Relaxed structures: Pm-3m BaMoO3(100) on Fm-3m MgS(100)

4 cells of BaMoO3(100) on 5 of MgS(100), with [001] along [01-3]; the film is strained by +1.6% and +1.6% in the plane and −0.9% along its normal. The learned potential PET-MAD placed the film on the substrate, for up to three pairs of terminations. DFT then relaxed up to 6 Å on each side of the interface, with the rest of the substrate held and the rest of the film rigid, and the same atoms of each slab alone.

The interface (12 Ba, 35 Mg, 12 Mo, 36 O and 35 S atoms), relaxed in r2SCAN+rVV10:
130
Lattice="3.6629 7.3259 0 -7.3259 3.6629 0 0 0 43.2" pbc="T T F"
S -1.833 1.828 7.59
S -5.496 5.491 7.59
S -1.833 5.491 7.59
S 1.83 5.491 7.59
S -1.833 9.153 7.59
Mg -3.666 3.662 7.773
Mg -0.003 3.662 7.773
Mg -3.666 7.325 7.773
Mg -0.003 7.325 7.773
Mg 3.66 7.325 7.773
Mg -1.832 1.831 10.201
Mg -5.495 5.494 10.201
Mg -1.832 5.494 10.201
Mg 1.831 5.494 10.201
Mg -1.832 9.156 10.201
S -3.664 3.66 10.281
S -0.001 3.66 10.281
S -3.664 7.323 10.281
S -0.001 7.323 10.281
S -3.664 10.986 10.281
Mg 0 0 12.845
S -1.832 1.831 12.845
Mg -3.663 3.663 12.845
Mg 0 3.663 12.845
S -5.494 5.494 12.845
S -1.832 5.494 12.845
S 1.831 5.494 12.845
Mg -3.663 7.326 12.845
Mg 0 7.326 12.845
S -1.832 9.157 12.845
S 0 0 15.435
Mg -1.832 1.831 15.435
S -3.663 3.663 15.435
S 0 3.663 15.435
Mg -5.494 5.494 15.435
Mg -1.832 5.494 15.435
Mg 1.831 5.494 15.435
S -3.663 7.326 15.435
S 0 7.326 15.435
Mg -1.832 9.157 15.435
Mg 0 0 18.025
S -1.832 1.831 18.025
Mg -3.663 3.663 18.025
Mg 0 3.663 18.025
S -5.494 5.494 18.025
S -1.832 5.494 18.025
S 1.831 5.494 18.025
Mg -3.663 7.326 18.025
Mg 0 7.326 18.025
S -1.832 9.157 18.025
Mg -1.784 1.801 20.605
S -3.602 3.649 20.645
S -0.061 3.676 20.646
Mg 1.801 5.446 20.605
Mg -5.495 5.494 20.605
Mg -1.88 5.525 20.605
S 0 7.325 20.576
S -3.65 7.387 20.646
Mg -1.801 9.205 20.605
S -3.676 10.927 20.645
S -5.496 5.494 23.044
Mg -0.001 7.326 23.058
S -1.753 1.621 23.256
Mg -7.059 3.605 23.35
S 1.62 5.414 23.255
S -1.912 5.704 23.255
S -1.622 9.236 23.256
Mg -0.058 3.394 23.35
Mg -3.607 3.931 23.351
Mg -3.933 7.382 23.352
O -0.074 2.825 25.554
O -6.488 3.589 25.554
O -3.589 4.5 25.554
O -4.5 7.399 25.553
Mo -1.097 1.034 25.674
Mo -4.698 2.565 25.674
Mo 1.034 4.759 25.674
Mo -2.566 6.29 25.674
O -2.903 1.804 25.832
O -0.76 5.52 25.832
O 1.805 6.565 25.832
O -1.805 8.085 25.832
Ba -5.494 5.494 27.335
Ba -1.831 3.662 27.581
Ba -3.663 9.157 27.581
O -0.848 0.981 27.713
O -4.644 2.813 27.713
O 0.982 4.511 27.713
O -2.813 6.343 27.713
Ba 0.001 7.325 27.729
Mo -0.889 0.933 29.672
O -2.747 1.848 29.668
O 0.012 2.748 29.7
Mo -4.596 2.773 29.672
O -6.411 3.674 29.7
O -3.674 4.577 29.7
Mo 0.935 4.552 29.671
O -0.915 5.476 29.668
Mo -2.773 6.391 29.672
O 1.85 6.41 29.668
O -4.577 7.314 29.7
O -1.848 8.241 29.668
O -0.913 0.916 31.643
O -4.576 2.748 31.643
Ba -1.833 3.661 31.624
O 0.918 4.579 31.643
Ba -5.496 5.492 31.624
O -2.745 6.411 31.643
Ba -0.002 7.324 31.624
Ba -3.665 9.155 31.624
Mo -0.915 0.915 33.656
O -2.745 1.83 33.67
Mo -4.578 2.747 33.656
O 0.002 2.746 33.672
O -6.408 3.661 33.67
O -3.661 4.577 33.672
Mo 0.916 4.578 33.656
O -0.914 5.493 33.67
Mo -2.747 6.41 33.656
O 1.833 6.409 33.672
O -4.577 7.324 33.67
O -1.829 8.24 33.672
Ba -1.831 3.664 35.524
Ba -5.494 5.495 35.524
Ba 0.001 7.327 35.524
Ba -3.662 9.158 35.524
O -0.912 0.911 35.637
O -4.575 2.743 35.637
O 0.92 4.574 35.637
O -2.744 6.406 35.637

The strained slab of Pm-3m BaMoO3(100) alone (12 Ba, 12 Mo and 36 O atoms), relaxed in r2SCAN+rVV10:
60
Lattice="3.6629 7.3259 0 -7.3259 3.6629 0 0 0 23.04" pbc="T T F"
Mo -0.913 0.916 6.611
O -2.738 1.83 6.552
Mo -4.576 2.748 6.612
O 0.007 2.749 6.551
O -6.403 3.662 6.552
O -3.656 4.58 6.552
Mo 0.923 4.576 6.611
O -0.911 5.495 6.552
Mo -2.74 6.408 6.612
O 1.838 6.412 6.551
O -4.576 7.328 6.552
O -1.826 8.243 6.552
Ba -1.826 3.664 8.422
Ba -5.488 5.495 8.422
Ba 0.005 7.327 8.421
Ba -3.657 9.158 8.422
O -0.908 0.916 8.561
O -4.571 2.747 8.562
O 0.921 4.58 8.561
O -2.742 6.411 8.562
Mo -0.91 0.916 10.547
O -2.741 1.831 10.541
Mo -4.573 2.747 10.547
O 0.006 2.747 10.541
O -6.404 3.663 10.541
O -3.657 4.579 10.541
Mo 0.921 4.579 10.547
O -0.91 5.494 10.541
Mo -2.741 6.41 10.547
O 1.837 6.41 10.541
O -4.573 7.326 10.541
O -1.826 8.242 10.541
O -0.908 0.917 12.508
O -4.571 2.748 12.508
Ba -1.828 3.661 12.489
O 0.923 4.58 12.508
Ba -5.491 5.493 12.489
O -2.74 6.411 12.508
Ba 0.003 7.324 12.489
Ba -3.66 9.156 12.489
Mo -0.91 0.916 14.521
O -2.74 1.83 14.535
Mo -4.573 2.747 14.521
O 0.007 2.746 14.537
O -6.403 3.662 14.535
O -3.656 4.577 14.537
Mo 0.921 4.579 14.521
O -0.909 5.493 14.535
Mo -2.742 6.41 14.521
O 1.838 6.409 14.537
O -4.572 7.324 14.535
O -1.825 8.241 14.537
Ba -1.826 3.664 16.389
Ba -5.489 5.496 16.389
Ba 0.006 7.327 16.389
Ba -3.657 9.159 16.389
O -0.907 0.912 16.502
O -4.57 2.743 16.502
O 0.924 4.575 16.502
O -2.739 6.406 16.502

The interface (12 Ba, 35 Mg, 12 Mo, 36 O and 35 S atoms), relaxed in r2SCAN+rVV10:
130
Lattice="3.6629 7.3259 0 -7.3259 3.6629 0 0 0 43.2" pbc="T T F"
S -1.833 1.828 7.149
S -5.496 5.491 7.149
S -1.833 5.491 7.149
S 1.83 5.491 7.149
S -1.833 9.153 7.149
Mg -3.666 3.662 7.332
Mg -0.003 3.662 7.332
Mg -3.666 7.325 7.332
Mg -0.003 7.325 7.332
Mg 3.66 7.325 7.332
Mg -1.832 1.831 9.76
S -3.664 3.66 9.84
S -0.001 3.66 9.84
Mg -5.495 5.494 9.76
Mg -1.832 5.494 9.76
Mg 1.831 5.494 9.76
S -3.664 7.323 9.84
S -0.001 7.323 9.84
Mg -1.832 9.156 9.76
S -3.664 10.986 9.84
Mg 0 0 12.404
S -1.832 1.831 12.404
Mg -3.663 3.663 12.404
Mg 0 3.663 12.404
S -5.494 5.494 12.404
S -1.832 5.494 12.404
S 1.831 5.494 12.404
Mg -3.663 7.326 12.404
Mg 0 7.326 12.404
S -1.832 9.157 12.404
S 0 0 14.994
Mg -1.832 1.831 14.994
S -3.663 3.663 14.994
S 0 3.663 14.994
Mg -5.494 5.494 14.994
Mg -1.832 5.494 14.994
Mg 1.831 5.494 14.994
S -3.663 7.326 14.994
S 0 7.326 14.994
Mg -1.832 9.157 14.994
Mg 0 0 17.584
S -1.832 1.831 17.584
Mg -3.663 3.663 17.584
Mg 0 3.663 17.584
S -5.494 5.494 17.584
S -1.832 5.494 17.584
S 1.831 5.494 17.584
Mg -3.663 7.326 17.584
Mg 0 7.326 17.584
S -1.832 9.157 17.584
S 0.006 7.326 20.133
S -0.001 0.015 20.173
Mg -1.828 1.859 20.233
S -3.678 3.665 20.172
S 0.016 3.672 20.183
Mg -5.496 5.501 20.206
Mg -1.828 5.477 20.234
Mg 1.857 5.491 20.231
S -3.658 7.31 20.183
Mg -1.852 9.153 20.235
Mg 0.017 7.333 22.57
Mg -0.039 0.044 22.685
Mg -3.715 3.623 22.68
Mg 0.042 3.719 22.72
Mg -3.61 7.274 22.719
S -1.852 1.871 22.872
S -5.497 5.497 22.867
S -1.803 5.472 22.887
S 1.869 5.52 22.881
S -1.854 9.13 22.875
O -1.073 0.893 26.088
O -4.734 2.795 26.088
Ba -2.006 3.667 26.115
O 0.693 4.552 26.071
Ba -5.672 5.498 26.145
O -2.975 6.46 26.07
Ba -0.218 7.337 26.126
Ba -3.875 9.171 26.116
Mo -1.102 0.912 28.054
O -2.933 1.834 28.06
O -0.199 2.748 28.078
Mo -4.755 2.764 28.054
O -6.593 3.666 28.081
O -3.847 4.596 28.079
Mo 0.711 4.582 28.053
O -1.113 5.513 28.054
Mo -2.945 6.435 28.053
O 1.633 6.416 28.058
O -4.778 7.343 28.078
O -2.014 8.259 28.058
O -1.112 0.922 30.11
O -4.766 2.753 30.11
Ba -2.022 3.674 30.092
O 0.721 4.593 30.109
Ba -5.686 5.504 30.095
O -2.934 6.423 30.109
Ba -0.191 7.335 30.093
Ba -3.854 9.168 30.092
Mo -1.107 0.926 32.062
O -2.938 1.842 32.068
Mo -4.77 2.757 32.062
O -0.189 2.756 32.069
O -6.601 3.673 32.068
O -3.852 4.588 32.069
Mo 0.725 4.588 32.062
O -1.106 5.505 32.068
Mo -2.939 6.42 32.062
O 1.642 6.42 32.069
O -4.769 7.336 32.068
O -2.021 8.251 32.069
O -1.105 0.922 34.06
O -4.768 2.753 34.06
Ba -2.022 3.677 34.145
O 0.726 4.585 34.06
Ba -5.685 5.508 34.145
O -2.937 6.416 34.06
Ba -0.191 7.34 34.145
Ba -3.854 9.171 34.145
Mo -1.1 0.939 35.973
Mo -4.763 2.771 35.973
Mo 0.731 4.602 35.973
Mo -2.932 6.434 35.973
O -2.938 1.845 36.056
O -0.193 2.75 36.056
O -6.601 3.677 36.056
O -3.856 4.581 36.056
O -1.106 5.508 36.056
O 1.639 6.413 36.056
O -4.769 7.34 36.056
O -2.024 8.244 36.056

The strained slab of Pm-3m BaMoO3(100) alone (12 Ba, 12 Mo and 36 O atoms), relaxed in r2SCAN+rVV10:
60
Lattice="3.6629 7.3259 0 -7.3259 3.6629 0 0 0 23.04" pbc="T T F"
O -1.103 0.925 6.493
O -4.766 2.757 6.493
O 0.729 4.588 6.493
O -2.934 6.42 6.493
Ba -2.02 3.674 6.614
Ba -5.683 5.505 6.614
Ba -0.188 7.336 6.614
Ba -3.851 9.168 6.614
Mo -1.103 0.926 8.5
O -2.935 1.842 8.505
Mo -4.766 2.758 8.5
O -0.188 2.758 8.505
O -6.598 3.673 8.505
O -3.85 4.589 8.505
Mo 0.728 4.589 8.5
O -1.103 5.505 8.505
Mo -2.935 6.421 8.5
O 1.644 6.42 8.505
O -4.766 7.336 8.505
O -2.019 8.252 8.505
Ba -2.019 3.673 10.547
Ba -5.682 5.505 10.547
Ba -0.188 7.336 10.547
Ba -3.851 9.168 10.547
O -1.104 0.926 10.552
O -4.767 2.758 10.552
O 0.728 4.589 10.552
O -2.935 6.42 10.552
Mo -1.104 0.926 12.504
O -2.935 1.843 12.51
Mo -4.767 2.758 12.504
O -0.187 2.757 12.512
O -6.598 3.674 12.51
O -3.85 4.589 12.512
Mo 0.727 4.589 12.504
O -1.103 5.505 12.51
Mo -2.936 6.421 12.504
O 1.645 6.42 12.512
O -4.766 7.337 12.51
O -2.018 8.252 12.512
O -1.102 0.922 14.502
O -4.765 2.754 14.502
O 0.729 4.585 14.502
O -2.934 6.417 14.502
Ba -2.019 3.677 14.587
Ba -5.682 5.509 14.587
Ba -0.188 7.34 14.587
Ba -3.851 9.172 14.587
Mo -1.097 0.94 16.416
Mo -4.76 2.771 16.416
Mo 0.734 4.603 16.416
Mo -2.929 6.434 16.416
O -2.935 1.846 16.499
O -0.19 2.751 16.498
O -6.598 3.678 16.499
O -3.853 4.582 16.498
O -1.104 5.509 16.499
O 1.642 6.413 16.498
O -4.766 7.341 16.499
O -2.021 8.245 16.498
